Relaxed surfaces of SiZnCu2TeS3 (Pmn21)

Miller indices refer to the conventional cell with roughly a = 7.6 Å, b = 6.5 Å, c = 6.4 Å. A slab's termination, or an adsorbate's site, needn't be the most stable one. Unless it was free, the lattice is the bulk crystal's, which may come from another functional.

A (110) slab (12 Cu, 18 S, 6 Si, 6 Te and 6 Zn atoms), relaxed in r2SCAN:
48
Lattice="6.4181 0 0 0 9.9839 0 0 0 28.3864" pbc="T T F"
S 2.543 2.303 7.181
S 5.724 9.744 7.789
Cu 3.669 0.545 7.917
Zn 0.473 1.704 7.896
Te 5.623 3.815 8.499
S 2.608 5.58 8.522
Si 3.146 3.564 8.82
Cu 0.553 5.817 9.188
Te 2.413 9.072 9.548
Si 6.344 9.233 9.785
S 5.64 7.227 10.2
Cu 3.383 6.787 10.283
Cu 0.238 2.855 10.711
S 2.547 2.895 10.795
S 5.754 0.751 11.217
Zn 3.376 0.708 11.342
Zn 0.142 6.346 12.222
Cu 3.471 4.393 12.292
S 2.491 6.488 12.353
S 5.731 4.145 12.502
Cu 0.24 0.241 13.254
S 2.508 9.919 13.46
Si 3.14 7.882 13.86
Te 5.625 8.003 13.952
Te 2.416 3.452 14.435
Si 6.349 3.573 14.527
S 5.717 1.536 14.926
Cu 3.449 1.23 15.132
S 2.522 7.309 15.884
S 5.7 4.967 16.034
Cu 0.262 7.062 16.094
Zn 3.351 5.109 16.164
Zn 0.167 0.762 17.044
S 2.545 0.72 17.17
S 5.756 8.56 17.591
Cu 3.447 8.6 17.676
Cu 0.174 4.668 18.103
S 2.431 4.227 18.187
Si 3.135 2.222 18.602
Te 5.622 2.383 18.838
Cu 3.762 5.638 19.198
Si 6.355 7.891 19.567
S 5.817 5.875 19.864
Te 2.414 7.64 19.887
Cu 0.46 0.926 20.469
Zn 3.682 9.751 20.49
S 2.515 1.711 20.598
S 5.752 9.152 21.206

A (120) slab (16 Cu, 24 S, 8 Si, 8 Te and 8 Zn atoms), relaxed in r2SCAN:
64
Lattice="6.4181 0 0 0 16.4214 0 0 0 27.5825" pbc="T T F"
S 5.736 0.517 7.361
S 2.528 3.131 7.547
Cu 3.698 1.265 7.724
Zn 0.458 2.347 8.089
Te 2.414 15.735 8.698
S 5.76 13.736 8.793
Si 6.344 15.778 9.075
Te 5.62 4.213 9.254
Si 3.144 3.857 9.479
Cu 3.695 13.753 9.515
S 2.598 5.866 9.799
S 5.754 10.203 10.285
Cu 0.537 5.959 10.489
Zn 0.054 12.402 10.592
Cu 3.695 10.769 10.752
S 5.776 0.402 10.89
S 2.441 12.575 10.89
Zn 3.385 0.325 10.954
Cu 0.239 2.579 11.028
S 2.555 2.583 11.138
Cu 3.4 6.556 11.813
Te 2.398 8.934 11.845
S 5.642 7.053 11.855
Si 6.339 9.118 12.055
Si 3.146 13.419 12.743
Cu 0.252 15.801 12.73
Te 5.633 13.483 12.777
S 2.521 15.483 12.862
Cu 3.476 3.6 13.013
S 5.745 3.354 13.11
Zn 0.127 5.601 13.552
S 2.495 5.603 13.664
S 5.704 9.988 13.918
Zn 3.336 9.989 14.03
S 2.536 12.236 14.472
Cu 0.266 11.99 14.57
S 5.73 0.108 14.721
Te 2.424 2.108 14.806
Si 6.355 2.172 14.839
Cu 3.461 16.211 14.853
Si 3.13 6.472 15.528
Te 5.607 6.657 15.737
S 2.433 8.538 15.727
Cu 0.191 9.034 15.77
S 5.764 13.007 16.445
Cu 3.448 13.011 16.554
Zn 0.176 15.266 16.629
S 5.65 3.015 16.693
S 2.567 15.188 16.693
Cu 0.486 4.821 16.831
Zn 3.263 3.188 16.991
Cu 3.746 9.631 17.093
S 2.545 5.387 17.297
S 5.807 9.725 17.783
Cu 0.486 1.837 18.067
Si 6.353 11.734 18.103
Te 2.411 11.378 18.329
Si 3.135 16.234 18.508
S 2.551 1.854 18.789
Te 5.623 16.277 18.885
Zn 3.667 13.244 19.493
Cu 0.489 14.326 19.859
S 5.737 12.46 20.035
S 2.527 15.074 20.221

A (010) slab (8 Cu, 12 S, 4 Si, 4 Te and 4 Zn atoms), relaxed in r2SCAN:
32
Lattice="6.4181 0 0 0 7.5274 0 0 0 25.3223" pbc="T T F"
S 5.777 1.767 7.12
S 5.777 5.76 7.12
Cu 3.719 2.127 7.747
Cu 3.719 5.401 7.747
Te 2.412 0 7.94
Si 6.342 0 8.24
Zn 0.044 3.764 8.201
S 2.452 3.764 8.498
S 5.74 0 10.32
Zn 3.363 0 10.402
Si 3.149 3.764 10.534
Te 5.636 3.764 10.646
Cu 0.261 1.648 11.62
S 2.527 1.97 11.583
S 2.527 5.557 11.583
Cu 0.261 5.88 11.62
S 5.736 1.794 13.739
Cu 3.47 2.116 13.702
Cu 3.47 5.412 13.702
S 5.736 5.734 13.739
Te 2.426 0 14.677
Si 6.359 0 14.788
Zn 0.154 3.764 14.921
S 2.531 3.764 15.002
S 5.661 0 16.825
Zn 3.253 0 17.122
Si 3.133 3.764 17.083
Te 5.621 3.764 17.382
Cu 0.51 1.637 17.575
Cu 0.51 5.89 17.575
S 2.568 1.997 18.202
S 2.568 5.531 18.202

A (230) slab (24 Cu, 36 S, 12 Si, 12 Te and 12 Zn atoms), relaxed in r2SCAN with the first 60 atoms held:
96
Lattice="6.4181 0 0 0 26.1155 0 0 0 27.8259" pbc="T T F"
S 5.751 0.494 10.983
S 2.545 2.84 11.029
S 5.754 7.177 11.002
Cu 0.285 16.005 11.024
Zn 0.182 22.273 11.011
Zn 3.391 0.588 11.144
Cu 3.494 6.856 11.13
Si 6.382 9.264 11.094
Si 3.173 13.597 11.061
S 5.754 20.021 11.126
Cu 0.285 2.569 11.244
Te 5.659 13.675 11.195
S 2.545 15.684 11.153
S 2.542 22.367 11.171
Cu 3.494 3.979 12.801
Te 2.45 18.989 12.85
Zn 0.182 5.961 12.901
S 5.751 10.298 12.874
S 2.545 12.643 12.919
S 5.754 16.98 12.892
Cu 0.285 25.808 12.915
S 5.754 3.709 13.016
Zn 3.391 10.391 13.034
Cu 3.494 16.659 13.021
Si 6.382 19.067 12.984
Si 3.173 23.401 12.951
S 2.545 25.488 13.043
S 2.542 6.054 13.062
Cu 0.285 12.373 13.134
Te 5.659 23.479 13.086
Te 2.45 2.677 14.74
Cu 3.494 13.783 14.692
S 5.754 0.668 14.783
Si 3.173 7.088 14.842
Cu 0.285 9.496 14.805
Zn 0.182 15.764 14.792
S 5.751 20.101 14.764
S 2.545 22.446 14.81
Cu 3.494 0.347 14.911
Si 6.382 2.755 14.875
S 2.545 9.175 14.934
S 5.754 13.512 14.907
Zn 3.391 20.194 14.925
Te 5.659 7.166 14.976
S 2.542 15.858 14.952
Cu 0.285 22.176 15.025
Te 2.45 12.48 16.63
Cu 3.494 23.586 16.582
S 5.751 3.789 16.655
S 2.545 6.134 16.7
S 5.754 10.471 16.673
Si 3.173 16.892 16.732
Cu 0.285 19.299 16.696
Zn 0.182 25.568 16.682
Zn 3.391 3.882 16.815
Cu 3.494 10.15 16.802
Si 6.382 12.558 16.765
S 2.545 18.979 16.824
S 5.754 23.316 16.797
S 2.542 25.661 16.843
S 2.574 2.959 7.329
S 5.761 0.285 7.389
Cu 3.749 1.121 7.654
Zn 0.496 2.189 7.844
Te 2.437 25.501 8.958
S 5.822 23.386 9.102
Si 3.18 3.858 9.198
Te 5.69 3.96 9.171
S 2.72 5.905 9.201
S 5.766 10.144 9.222
S 2.58 12.742 9.173
Si 6.356 25.455 9.244
Cu 3.703 10.865 9.526
Cu 0.625 5.985 9.715
Zn 0.478 12.061 9.67
Cu 3.739 23.542 9.738
Te 2.457 9.187 10.918
Cu 3.699 20.551 11.438
Cu 0.49 5.605 16.388
Te 5.666 16.968 16.907
Cu 0.53 2.613 18.088
Cu 3.834 20.171 18.111
Zn 3.687 14.094 18.156
Cu 0.494 15.29 18.3
Si 3.147 0.7 18.582
S 2.557 16.011 18.604
S 5.929 20.25 18.625
Si 6.389 22.297 18.628
S 2.612 2.769 18.724
S 5.789 13.413 18.653
Te 2.481 22.195 18.655
Te 5.646 0.655 18.868
Zn 3.705 23.966 19.982
Cu 0.54 25.034 20.172
S 2.552 25.87 20.437
S 5.783 23.196 20.497
